Relaxed structures from a DFT study of the reaction SiH2* → SiH* + H* (decomposition of an adsorbed fragment; the group's H moves to a surface Si atom that is bonded to its site) bridging neighbouring atoms of two dimers in one row (Si and Si) on otherwise clean Si(001)-2×1, with one Ge atom just under the site

They can include metastable forms and reference structures, such as a clean host or a free molecule. Learned potentials proposed many of the starting structures, and made any amorphous part.

A slab (GeH34Si112), relaxed in r2SCAN+rVV10 with the first 64 atoms held:
147
Lattice="15.3748 0 0 0 15.3748 0 0 0 25" pbc="T T F"
H 1.922 0.789 6
H 5.766 0.789 6
H 9.609 0.789 6
H 13.453 0.789 6
H 1.922 3.055 6
H 5.766 3.055 6
H 9.609 3.055 6
H 13.453 3.055 6
H 1.922 4.633 6
H 5.766 4.633 6
H 9.609 4.633 6
H 13.453 4.633 6
H 1.922 6.899 6
H 5.766 6.899 6
H 9.609 6.899 6
H 13.453 6.899 6
H 1.922 8.476 6
H 5.766 8.476 6
H 9.609 8.476 6
H 13.453 8.476 6
H 1.922 10.742 6
H 5.766 10.742 6
H 9.609 10.742 6
H 13.453 10.742 6
H 1.922 12.32 6
H 5.766 12.32 6
H 9.609 12.32 6
H 13.453 12.32 6
H 1.922 14.586 6
H 5.766 14.586 6
H 9.609 14.586 6
H 13.453 14.586 6
Si 1.922 1.922 6.968
Si 5.766 1.922 6.968
Si 9.609 1.922 6.968
Si 13.453 1.922 6.968
Si 1.922 5.766 6.968
Si 5.766 5.766 6.968
Si 9.609 5.766 6.968
Si 13.453 5.766 6.968
Si 1.922 9.609 6.968
Si 5.766 9.609 6.968
Si 9.609 9.609 6.968
Si 13.453 9.609 6.968
Si 1.922 13.453 6.968
Si 5.766 13.453 6.968
Si 9.609 13.453 6.968
Si 13.453 13.453 6.968
Si 0 1.922 8.327
Si 3.844 1.922 8.327
Si 7.687 1.922 8.327
Si 11.531 1.922 8.327
Si 0 5.766 8.327
Si 3.844 5.766 8.327
Si 7.687 5.766 8.327
Si 11.531 5.766 8.327
Si 0 9.609 8.327
Si 3.844 9.609 8.327
Si 7.687 9.609 8.327
Si 11.531 9.609 8.327
Si 0 13.453 8.327
Si 3.844 13.453 8.327
Si 7.687 13.453 8.327
Si 11.531 13.453 8.327
Si 15.315 0.001 9.676
Si 3.904 3.845 9.688
Si 7.668 3.845 9.695
Si 15.34 3.844 9.693
Si 11.561 3.851 9.708
Si 3.86 7.681 9.675
Si 7.652 7.693 9.693
Si 11.579 7.677 9.67
Si 15.327 7.683 9.674
Si 3.898 11.539 9.669
Si 7.664 11.534 9.673
Si 11.602 11.542 9.668
Si 15.362 11.531 9.682
Si 3.868 15.373 9.692
Si 7.627 15.368 9.692
Si 11.53 15.367 9.697
Si 1.892 0.003 10.939
Si 1.942 3.844 10.939
Si 1.9 7.685 10.94
Si 9.635 7.668 10.937
Si 1.954 11.532 10.939
Si 9.644 11.563 10.905
Si 9.605 3.876 11.002
Si 9.567 15.36 10.985
Si 13.427 0.007 11.125
Si 5.736 7.669 11.116
Si 13.452 7.664 11.127
Si 5.776 11.548 11.116
Si 13.482 11.523 11.13
Si 5.792 3.847 11.154
Si 13.458 3.852 11.16
Si 5.745 15.369 11.162
Si 9.716 9.64 12.171
Si 1.914 1.924 12.267
Si 9.583 1.923 12.295
Si 1.904 5.764 12.268
Si 9.614 5.807 12.346
Si 1.945 9.609 12.265
Si 9.524 13.413 12.321
Si 1.918 13.455 12.262
Si 5.737 9.606 12.466
Si 13.501 9.592 12.514
Si 13.485 13.453 12.515
Si 5.762 1.923 12.565
Si 13.445 1.912 12.551
Si 5.74 5.774 12.561
Si 13.417 5.771 12.581
Si 5.764 13.44 12.576
Si 7.842 9.603 13.489
Si 0.099 1.814 13.803
Si 7.782 1.812 13.833
Si 3.727 2.031 13.806
Si 11.416 1.994 13.807
Si 3.717 5.652 13.798
Si 0.089 5.876 13.802
Si 11.512 9.409 13.78
Si 0.129 9.489 13.794
Si 3.76 9.712 13.801
Si 3.726 13.345 13.801
Si 11.459 13.42 13.763
Si 0.112 13.561 13.806
Si 11.389 5.796 13.85
Ge 7.742 5.914 13.95
Si 7.757 13.452 13.907
Si 2.845 0 14.539
Si 0.977 3.848 14.536
Si 2.858 7.687 14.534
Si 10.633 11.398 14.521
Si 0.992 11.524 14.529
Si 8.691 3.827 14.609
Si 10.453 15.369 14.552
Si 8.558 7.964 15.023
Si 8.306 11.365 14.97
Si 10.914 3.859 15.167
Si 0.621 0.002 15.266
Si 3.2 3.843 15.266
Si 0.636 7.685 15.264
Si 10.959 7.676 15.253
Si 3.215 11.527 15.254
Si 8.254 15.344 15.271
H 6.203 9.62 16.438
Si 7.695 9.621 16.526
H 8.078 9.708 17.964

A slab (GeH34Si112), relaxed in r2SCAN+rVV10 with the first 64 atoms held:
147
Lattice="15.3748 0 0 0 15.3748 0 0 0 25" pbc="T T F"
H 1.922 0.789 6
H 5.766 0.789 6
H 9.609 0.789 6
H 13.453 0.789 6
H 1.922 3.055 6
H 5.766 3.055 6
H 9.609 3.055 6
H 13.453 3.055 6
H 1.922 4.633 6
H 5.766 4.633 6
H 9.609 4.633 6
H 13.453 4.633 6
H 1.922 6.899 6
H 5.766 6.899 6
H 9.609 6.899 6
H 13.453 6.899 6
H 1.922 8.476 6
H 5.766 8.476 6
H 9.609 8.476 6
H 13.453 8.476 6
H 1.922 10.742 6
H 5.766 10.742 6
H 9.609 10.742 6
H 13.453 10.742 6
H 1.922 12.32 6
H 5.766 12.32 6
H 9.609 12.32 6
H 13.453 12.32 6
H 1.922 14.586 6
H 5.766 14.586 6
H 9.609 14.586 6
H 13.453 14.586 6
Si 1.922 1.922 6.968
Si 5.766 1.922 6.968
Si 9.609 1.922 6.968
Si 13.453 1.922 6.968
Si 1.922 5.766 6.968
Si 5.766 5.766 6.968
Si 9.609 5.766 6.968
Si 13.453 5.766 6.968
Si 1.922 9.609 6.968
Si 5.766 9.609 6.968
Si 9.609 9.609 6.968
Si 13.453 9.609 6.968
Si 1.922 13.453 6.968
Si 5.766 13.453 6.968
Si 9.609 13.453 6.968
Si 13.453 13.453 6.968
Si 0 1.922 8.327
Si 3.844 1.922 8.327
Si 7.687 1.922 8.327
Si 11.531 1.922 8.327
Si 0 5.766 8.327
Si 3.844 5.766 8.327
Si 7.687 5.766 8.327
Si 11.531 5.766 8.327
Si 0 9.609 8.327
Si 3.844 9.609 8.327
Si 7.687 9.609 8.327
Si 11.531 9.609 8.327
Si 0 13.453 8.327
Si 3.844 13.453 8.327
Si 7.687 13.453 8.327
Si 11.531 13.453 8.327
Si 7.669 -0.001 9.695
Si 15.345 -0.001 9.692
Si 3.864 3.844 9.69
Si 15.312 3.843 9.676
Si 7.625 3.851 9.692
Si 11.529 3.851 9.697
Si 3.893 7.681 9.666
Si 7.663 7.684 9.674
Si 11.6 7.676 9.669
Si 15.358 7.687 9.682
Si 3.865 11.539 9.676
Si 7.653 11.525 9.692
Si 11.58 11.541 9.668
Si 15.33 11.536 9.674
Si 3.908 15.373 9.69
Si 11.562 15.367 9.708
Si 1.947 0 10.94
Si 1.889 3.839 10.938
Si 1.95 7.688 10.938
Si 9.643 7.653 10.908
Si 1.903 11.536 10.94
Si 9.636 11.543 10.934
Si 9.565 3.856 10.986
Si 9.606 15.342 11.001
Si 13.424 3.838 11.128
Si 5.77 7.674 11.111
Si 13.479 7.695 11.132
Si 5.741 11.553 11.119
Si 13.455 11.554 11.124
Si 5.74 3.846 11.159
Si 5.797 15.37 11.159
Si 13.462 15.366 11.156
Si 9.715 9.575 12.176
Si 1.915 1.921 12.269
Si 9.583 1.919 12.297
Si 1.903 5.764 12.26
Si 9.534 5.802 12.319
Si 1.945 9.611 12.264
Si 9.606 13.407 12.343
Si 1.916 13.455 12.271
Si 13.448 1.928 12.549
Si 13.476 5.766 12.522
Si 5.736 9.613 12.465
Si 13.502 9.629 12.512
Si 5.765 1.921 12.569
Si 5.724 5.78 12.559
Si 5.776 13.443 12.578
Si 13.423 13.448 12.575
Si 7.839 9.635 13.491
Si 3.728 1.815 13.809
Si 11.421 1.846 13.806
Si 0.099 2.028 13.803
Si 7.786 2.018 13.84
Si 0.103 5.655 13.809
Si 11.451 5.798 13.771
Si 3.704 5.878 13.799
Si 3.759 9.508 13.799
Si 0.13 9.729 13.791
Si 11.515 9.811 13.78
Si 0.095 13.34 13.801
Si 11.393 13.425 13.839
Si 3.734 13.567 13.803
Ge 7.728 5.767 13.94
Si 7.774 13.309 13.904
Si 2.838 3.843 14.54
Si 0.988 7.692 14.529
Si 10.637 7.83 14.536
Si 2.863 11.535 14.533
Si 0.975 15.369 14.539
Si 10.459 3.838 14.56
Si 8.682 15.359 14.582
Si 8.313 7.905 15.002
Si 8.539 11.31 14.997
Si 10.944 11.552 15.236
Si 10.902 15.352 15.153
Si 3.2 0.001 15.265
Si 0.614 3.839 15.269
Si 8.268 3.828 15.324
Si 3.21 7.695 15.256
Si 0.64 11.532 15.262
H 6.198 9.653 16.44
Si 7.69 9.669 16.525
H 8.076 9.624 17.965

A slab (GeH34Si112), relaxed in r2SCAN+rVV10 with the first 64 atoms held:
147
Lattice="15.3748 0 0 0 15.3748 0 0 0 25" pbc="T T F"
H 1.922 0.789 6
H 5.766 0.789 6
H 9.609 0.789 6
H 13.453 0.789 6
H 1.922 3.055 6
H 5.766 3.055 6
H 9.609 3.055 6
H 13.453 3.055 6
H 1.922 4.633 6
H 5.766 4.633 6
H 9.609 4.633 6
H 13.453 4.633 6
H 1.922 6.899 6
H 5.766 6.899 6
H 9.609 6.899 6
H 13.453 6.899 6
H 1.922 8.476 6
H 5.766 8.476 6
H 9.609 8.476 6
H 13.453 8.476 6
H 1.922 10.742 6
H 5.766 10.742 6
H 9.609 10.742 6
H 13.453 10.742 6
H 1.922 12.32 6
H 5.766 12.32 6
H 9.609 12.32 6
H 13.453 12.32 6
H 1.922 14.586 6
H 5.766 14.586 6
H 9.609 14.586 6
H 13.453 14.586 6
Si 1.922 1.922 6.968
Si 5.766 1.922 6.968
Si 9.609 1.922 6.968
Si 13.453 1.922 6.968
Si 1.922 5.766 6.968
Si 5.766 5.766 6.968
Si 9.609 5.766 6.968
Si 13.453 5.766 6.968
Si 1.922 9.609 6.968
Si 5.766 9.609 6.968
Si 9.609 9.609 6.968
Si 13.453 9.609 6.968
Si 1.922 13.453 6.968
Si 5.766 13.453 6.968
Si 9.609 13.453 6.968
Si 13.453 13.453 6.968
Si 0 1.922 8.327
Si 3.844 1.922 8.327
Si 7.687 1.922 8.327
Si 11.531 1.922 8.327
Si 0 5.766 8.327
Si 3.844 5.766 8.327
Si 7.687 5.766 8.327
Si 11.531 5.766 8.327
Si 0 9.609 8.327
Si 3.844 9.609 8.327
Si 7.687 9.609 8.327
Si 11.531 9.609 8.327
Si 0 13.453 8.327
Si 3.844 13.453 8.327
Si 7.687 13.453 8.327
Si 11.531 13.453 8.327
Si 3.905 0 9.684
Si 15.351 0 9.684
Si 3.863 3.847 9.696
Si 7.626 3.848 9.697
Si 11.523 3.849 9.706
Si 15.301 3.845 9.684
Si 3.899 7.68 9.668
Si 7.678 7.685 9.687
Si 11.612 7.677 9.669
Si 15.365 7.685 9.681
Si 3.857 11.537 9.674
Si 7.631 11.533 9.674
Si 11.575 11.545 9.664
Si 15.322 11.534 9.676
Si 7.668 15.367 9.695
Si 11.571 15.365 9.702
Si 1.947 0.004 10.937
Si 1.883 3.845 10.94
Si 9.667 7.638 10.925
Si 1.956 7.684 10.938
Si 1.897 11.529 10.94
Si 9.61 11.546 10.895
Si 9.558 3.87 10.998
Si 9.616 15.35 10.994
Si 5.79 0.009 11.149
Si 13.472 0.005 11.143
Si 13.413 3.851 11.148
Si 5.775 7.665 11.114
Si 13.493 7.676 11.132
Si 5.733 11.541 11.117
Si 13.441 11.537 11.129
Si 5.742 3.861 11.165
Si 9.705 9.611 12.134
Si 1.913 1.923 12.268
Si 9.588 1.917 12.293
Si 1.903 5.765 12.269
Si 1.942 9.606 12.266
Si 9.571 13.39 12.327
Si 1.914 13.455 12.259
Si 9.572 5.79 12.36
Si 5.737 9.6 12.467
Si 13.494 9.609 12.513
Si 5.737 13.451 12.547
Si 13.462 13.454 12.546
Si 5.76 1.931 12.564
Si 13.443 1.925 12.553
Si 5.751 5.788 12.585
Si 13.431 5.771 12.565
Si 7.851 9.583 13.48
Si 11.476 9.469 13.739
Si 3.725 1.822 13.804
Si 11.412 1.847 13.802
Si 0.097 2.029 13.806
Si 7.777 2.05 13.838
Si 0.09 5.659 13.807
Si 3.714 5.883 13.803
Si 11.417 5.91 13.847
Si 3.759 9.496 13.803
Si 0.125 9.711 13.791
Si 0.111 13.345 13.805
Si 3.719 13.568 13.8
Si 11.44 13.556 13.822
Si 7.722 13.357 13.869
Ge 7.765 5.82 13.969
Si 0.991 0.003 14.538
Si 2.837 3.852 14.54
Si 0.992 7.681 14.539
Si 2.863 11.525 14.525
Si 10.679 11.482 14.507
Si 8.65 0.016 14.569
Si 10.537 3.882 14.556
Si 8.511 7.928 15.013
Si 8.362 11.334 14.973
Si 10.877 0.013 15.228
Si 3.215 0.006 15.268
Si 0.614 3.844 15.265
Si 8.337 3.847 15.301
Si 3.216 7.691 15.272
Si 10.925 7.756 15.281
Si 0.641 11.523 15.255
H 6.203 9.662 16.442
Si 7.694 9.61 16.521
H 8.09 9.704 17.955

A slab (GeH36Si112), relaxed in r2SCAN+rVV10 with the first 64 atoms held:
149
Lattice="15.3748 0 0 0 15.3748 0 0 0 25" pbc="T T F"
H 1.922 0.789 6
H 5.766 0.789 6
H 9.609 0.789 6
H 13.453 0.789 6
H 1.922 3.055 6
H 5.766 3.055 6
H 9.609 3.055 6
H 13.453 3.055 6
H 1.922 4.633 6
H 5.766 4.633 6
H 9.609 4.633 6
H 13.453 4.633 6
H 1.922 6.899 6
H 5.766 6.899 6
H 9.609 6.899 6
H 13.453 6.899 6
H 1.922 8.476 6
H 5.766 8.476 6
H 9.609 8.476 6
H 13.453 8.476 6
H 1.922 10.742 6
H 5.766 10.742 6
H 9.609 10.742 6
H 13.453 10.742 6
H 1.922 12.32 6
H 5.766 12.32 6
H 9.609 12.32 6
H 13.453 12.32 6
H 1.922 14.586 6
H 5.766 14.586 6
H 9.609 14.586 6
H 13.453 14.586 6
Si 1.922 1.922 6.968
Si 5.766 1.922 6.968
Si 9.609 1.922 6.968
Si 13.453 1.922 6.968
Si 1.922 5.766 6.968
Si 5.766 5.766 6.968
Si 9.609 5.766 6.968
Si 13.453 5.766 6.968
Si 1.922 9.609 6.968
Si 5.766 9.609 6.968
Si 9.609 9.609 6.968
Si 13.453 9.609 6.968
Si 1.922 13.453 6.968
Si 5.766 13.453 6.968
Si 9.609 13.453 6.968
Si 13.453 13.453 6.968
Si 0 1.922 8.327
Si 3.844 1.922 8.327
Si 7.687 1.922 8.327
Si 11.531 1.922 8.327
Si 0 5.766 8.327
Si 3.844 5.766 8.327
Si 7.687 5.766 8.327
Si 11.531 5.766 8.327
Si 0 9.609 8.327
Si 3.844 9.609 8.327
Si 7.687 9.609 8.327
Si 11.531 9.609 8.327
Si 0 13.453 8.327
Si 3.844 13.453 8.327
Si 7.687 13.453 8.327
Si 11.531 13.453 8.327
Si 3.907 -0.001 9.689
Si 15.346 -0.001 9.69
Si 3.866 3.845 9.695
Si 7.63 3.849 9.699
Si 11.527 3.85 9.701
Si 15.306 3.843 9.681
Si 3.897 7.681 9.669
Si 7.666 7.682 9.676
Si 11.606 7.676 9.665
Si 15.362 7.685 9.681
Si 3.86 11.537 9.678
Si 7.635 11.533 9.677
Si 11.574 11.545 9.664
Si 15.324 11.535 9.676
Si 7.67 15.373 9.696
Si 11.567 15.366 9.704
Si 1.946 0 10.939
Si 1.886 3.84 10.938
Si 1.953 7.686 10.939
Si 9.65 7.657 10.902
Si 1.898 11.532 10.942
Si 9.612 11.564 10.901
Si 9.567 3.87 10.999
Si 9.612 15.355 10.998
Si 13.417 3.84 11.14
Si 5.775 7.668 11.116
Si 13.485 7.683 11.13
Si 5.739 11.544 11.121
Si 13.444 11.545 11.127
Si 5.797 0.001 11.158
Si 5.745 3.85 11.166
Si 13.465 15.367 11.153
Si 9.719 9.611 12.116
Si 1.912 1.921 12.268
Si 9.595 1.925 12.302
Si 1.902 5.763 12.263
Si 9.561 5.811 12.327
Si 1.945 9.608 12.267
Si 9.595 13.414 12.329
Si 1.915 13.454 12.267
Si 13.45 5.765 12.543
Si 5.752 9.603 12.474
Si 13.494 9.616 12.51
Si 5.767 1.923 12.574
Si 13.444 1.919 12.554
Si 5.739 5.781 12.576
Si 5.761 13.444 12.567
Si 13.432 13.446 12.57
Si 7.878 9.606 13.477
Si 11.453 9.618 13.698
Si 3.725 1.815 13.807
Si 11.423 1.813 13.823
Si 0.097 2.024 13.805
Si 7.791 2.02 13.847
Si 0.094 5.652 13.805
Si 11.42 5.823 13.796
Si 3.707 5.876 13.801
Si 3.765 9.5 13.803
Si 0.123 9.716 13.788
Si 0.099 13.34 13.803
Si 11.392 13.48 13.832
Si 3.727 13.565 13.802
Si 7.758 13.335 13.889
Ge 7.759 5.789 13.951
Si 2.833 3.843 14.539
Si 0.983 7.684 14.531
Si 2.865 11.527 14.532
Si 0.983 15.369 14.54
Si 10.509 3.821 14.569
Si 8.695 15.366 14.586
Si 10.794 7.768 14.983
Si 8.4 7.914 15.017
Si 8.437 11.313 14.992
Si 10.832 11.488 14.97
Si 10.914 15.347 15.231
Si 3.207 0.001 15.269
Si 0.61 3.838 15.268
Si 8.316 3.831 15.307
Si 3.205 7.69 15.26
Si 0.642 11.524 15.254
H 11.377 7.795 16.356
H 6.152 9.644 16.413
H 11.365 11.411 16.362
Si 7.642 9.636 16.517
H 8.01 9.657 17.961

A slab (GeH34Si112), relaxed in r2SCAN+rVV10 with the first 64 atoms held:
147
Lattice="15.3748 0 0 0 15.3748 0 0 0 25" pbc="T T F"
H 1.922 0.789 6
H 5.766 0.789 6
H 9.609 0.789 6
H 13.453 0.789 6
H 1.922 3.055 6
H 5.766 3.055 6
H 9.609 3.055 6
H 13.453 3.055 6
H 1.922 4.633 6
H 5.766 4.633 6
H 9.609 4.633 6
H 13.453 4.633 6
H 1.922 6.899 6
H 5.766 6.899 6
H 9.609 6.899 6
H 13.453 6.899 6
H 1.922 8.476 6
H 5.766 8.476 6
H 9.609 8.476 6
H 13.453 8.476 6
H 1.922 10.742 6
H 5.766 10.742 6
H 9.609 10.742 6
H 13.453 10.742 6
H 1.922 12.32 6
H 5.766 12.32 6
H 9.609 12.32 6
H 13.453 12.32 6
H 1.922 14.586 6
H 5.766 14.586 6
H 9.609 14.586 6
H 13.453 14.586 6
Si 1.922 1.922 6.968
Si 5.766 1.922 6.968
Si 9.609 1.922 6.968
Si 13.453 1.922 6.968
Si 1.922 5.766 6.968
Si 5.766 5.766 6.968
Si 9.609 5.766 6.968
Si 13.453 5.766 6.968
Si 1.922 9.609 6.968
Si 5.766 9.609 6.968
Si 9.609 9.609 6.968
Si 13.453 9.609 6.968
Si 1.922 13.453 6.968
Si 5.766 13.453 6.968
Si 9.609 13.453 6.968
Si 13.453 13.453 6.968
Si 0 1.922 8.327
Si 3.844 1.922 8.327
Si 7.687 1.922 8.327
Si 11.531 1.922 8.327
Si 0 5.766 8.327
Si 3.844 5.766 8.327
Si 7.687 5.766 8.327
Si 11.531 5.766 8.327
Si 0 9.609 8.327
Si 3.844 9.609 8.327
Si 7.687 9.609 8.327
Si 11.531 9.609 8.327
Si 0 13.453 8.327
Si 3.844 13.453 8.327
Si 7.687 13.453 8.327
Si 11.531 13.453 8.327
Si 3.907 -0.001 9.688
Si 15.347 -0.001 9.689
Si 3.864 3.845 9.694
Si 7.628 3.849 9.696
Si 15.307 3.843 9.681
Si 11.526 3.85 9.702
Si 3.896 7.68 9.667
Si 7.669 7.682 9.678
Si 11.604 7.676 9.668
Si 15.362 7.685 9.681
Si 3.861 11.538 9.676
Si 7.64 11.532 9.68
Si 11.574 11.545 9.666
Si 15.324 11.535 9.676
Si 7.668 15.373 9.693
Si 11.565 15.366 9.705
Si 1.947 0 10.939
Si 1.886 3.841 10.939
Si 1.953 7.686 10.939
Si 9.651 7.651 10.912
Si 1.899 11.531 10.94
Si 9.617 11.56 10.913
Si 9.564 3.869 10.997
Si 9.609 15.352 10.997
Si 13.419 3.84 11.139
Si 5.773 7.667 11.112
Si 13.485 7.684 11.13
Si 5.738 11.546 11.118
Si 13.445 11.546 11.128
Si 5.795 0.002 11.155
Si 5.743 3.85 11.163
Si 13.466 15.37 11.151
Si 9.716 9.605 12.131
Si 1.916 1.92 12.269
Si 9.59 1.923 12.294
Si 1.904 5.764 12.263
Si 9.556 5.806 12.338
Si 1.947 9.608 12.266
Si 9.592 13.412 12.338
Si 1.916 13.454 12.267
Si 13.458 5.766 12.543
Si 5.744 9.604 12.464
Si 13.505 9.616 12.51
Si 5.766 1.924 12.57
Si 13.445 1.922 12.554
Si 5.738 5.78 12.573
Si 5.76 13.446 12.563
Si 13.44 13.45 12.567
Si 7.861 9.606 13.474
Si 11.476 9.625 13.71
Si 3.729 1.818 13.809
Si 11.418 1.824 13.811
Si 0.099 2.025 13.805
Si 7.788 2.026 13.841
Si 0.1 5.655 13.809
Si 11.433 5.814 13.8
Si 3.71 5.877 13.801
Si 3.765 9.5 13.8
Si 0.131 9.719 13.792
Si 0.104 13.34 13.805
Si 11.406 13.504 13.83
Si 3.729 13.566 13.801
Si 7.751 13.336 13.89
Ge 7.75 5.782 13.956
Si 2.834 3.845 14.539
Si 0.995 7.686 14.533
Si 2.868 11.527 14.53
Si 0.99 15.371 14.537
Si 10.503 3.827 14.569
Si 8.682 15.371 14.58
Si 10.762 7.76 14.918
Si 10.812 11.507 14.91
Si 8.377 7.912 15.015
Si 8.431 11.314 14.987
Si 10.901 15.364 15.221
Si 3.213 0.002 15.269
Si 0.612 3.838 15.268
Si 8.308 3.827 15.317
Si 3.218 7.691 15.264
Si 0.646 11.526 15.26
H 6.161 9.653 16.432
Si 7.652 9.641 16.523
H 8.034 9.66 17.963

A slab (GeH34Si112), relaxed in r2SCAN+rVV10 with the first 64 atoms held:
147
Lattice="15.3748 0 0 0 15.3748 0 0 0 25" pbc="T T F"
H 1.922 0.789 6
H 5.766 0.789 6
H 9.609 0.789 6
H 13.453 0.789 6
H 1.922 3.055 6
H 5.766 3.055 6
H 9.609 3.055 6
H 13.453 3.055 6
H 1.922 4.633 6
H 5.766 4.633 6
H 9.609 4.633 6
H 13.453 4.633 6
H 1.922 6.899 6
H 5.766 6.899 6
H 9.609 6.899 6
H 13.453 6.899 6
H 1.922 8.476 6
H 5.766 8.476 6
H 9.609 8.476 6
H 13.453 8.476 6
H 1.922 10.742 6
H 5.766 10.742 6
H 9.609 10.742 6
H 13.453 10.742 6
H 1.922 12.32 6
H 5.766 12.32 6
H 9.609 12.32 6
H 13.453 12.32 6
H 1.922 14.586 6
H 5.766 14.586 6
H 9.609 14.586 6
H 13.453 14.586 6
Si 1.922 1.922 6.968
Si 5.766 1.922 6.968
Si 9.609 1.922 6.968
Si 13.453 1.922 6.968
Si 1.922 5.766 6.968
Si 5.766 5.766 6.968
Si 9.609 5.766 6.968
Si 13.453 5.766 6.968
Si 1.922 9.609 6.968
Si 5.766 9.609 6.968
Si 9.609 9.609 6.968
Si 13.453 9.609 6.968
Si 1.922 13.453 6.968
Si 5.766 13.453 6.968
Si 9.609 13.453 6.968
Si 13.453 13.453 6.968
Si 0 1.922 8.327
Si 3.844 1.922 8.327
Si 7.687 1.922 8.327
Si 11.531 1.922 8.327
Si 0 5.766 8.327
Si 3.844 5.766 8.327
Si 7.687 5.766 8.327
Si 11.531 5.766 8.327
Si 0 9.609 8.327
Si 3.844 9.609 8.327
Si 7.687 9.609 8.327
Si 11.531 9.609 8.327
Si 0 13.453 8.327
Si 3.844 13.453 8.327
Si 7.687 13.453 8.327
Si 11.531 13.453 8.327
Si 3.904 0.001 9.684
Si 15.352 0 9.685
Si 3.874 3.845 9.696
Si 7.638 3.846 9.696
Si 11.54 3.849 9.692
Si 15.316 3.845 9.678
Si 3.89 7.682 9.665
Si 7.675 7.685 9.684
Si 11.596 7.685 9.682
Si 15.353 7.686 9.684
Si 3.861 11.539 9.676
Si 7.646 11.532 9.685
Si 11.568 11.533 9.673
Si 15.324 11.532 9.675
Si 7.658 15.372 9.687
Si 11.562 15.368 9.698
Si 1.948 0.003 10.94
Si 1.895 3.845 10.938
Si 1.948 7.685 10.937
Si 9.643 7.662 10.945
Si 1.899 11.532 10.939
Si 9.615 11.52 10.938
Si 9.585 3.859 10.98
Si 9.601 15.353 10.979
Si 13.429 3.854 11.131
Si 5.77 7.669 11.102
Si 13.482 7.684 11.144
Si 13.445 11.524 11.127
Si 5.74 11.558 11.118
Si 13.465 15.372 11.134
Si 5.785 0.012 11.151
Si 5.755 3.847 11.167
Si 9.755 9.59 12.226
Si 1.923 1.925 12.268
Si 9.55 1.919 12.283
Si 1.909 5.766 12.266
Si 9.602 5.78 12.326
Si 1.935 9.608 12.262
Si 9.568 13.411 12.302
Si 1.919 13.454 12.265
Si 13.47 1.927 12.525
Si 5.711 9.608 12.451
Si 13.474 9.611 12.541
Si 13.465 13.447 12.532
Si 5.787 1.924 12.583
Si 5.74 5.789 12.562
Si 13.44 5.762 12.557
Si 5.76 13.461 12.561
Si 7.806 9.63 13.517
Si 3.739 1.821 13.803
Si 11.443 1.938 13.769
Si 0.106 2.032 13.8
Si 0.096 5.657 13.803
Si 3.718 5.882 13.802
Si 11.431 5.908 13.835
Si 3.749 9.502 13.8
Si 11.47 9.509 13.806
Si 0.121 9.712 13.79
Si 0.108 13.338 13.802
Si 11.435 13.399 13.776
Si 3.731 13.573 13.803
Si 7.814 1.942 13.855
Ge 7.77 5.766 13.906
Si 7.773 13.507 13.851
Si 0.981 -0.001 14.534
Si 2.846 3.847 14.538
Si 0.993 7.683 14.535
Si 2.864 11.536 14.527
Si 10.438 15.363 14.545
Si 10.476 3.909 14.55
Si 8.662 7.8 14.91
Si 8.453 11.479 14.889
Si 10.841 11.459 14.966
Si 8.244 0.022 15.217
Si 3.203 0.009 15.262
Si 0.621 3.845 15.263
Si 8.286 3.811 15.268
Si 3.218 7.693 15.268
Si 11.021 7.73 15.311
Si 0.641 11.521 15.255
H 6.117 9.561 15.935
Si 7.619 9.592 16.002
H 11.297 11.498 16.385
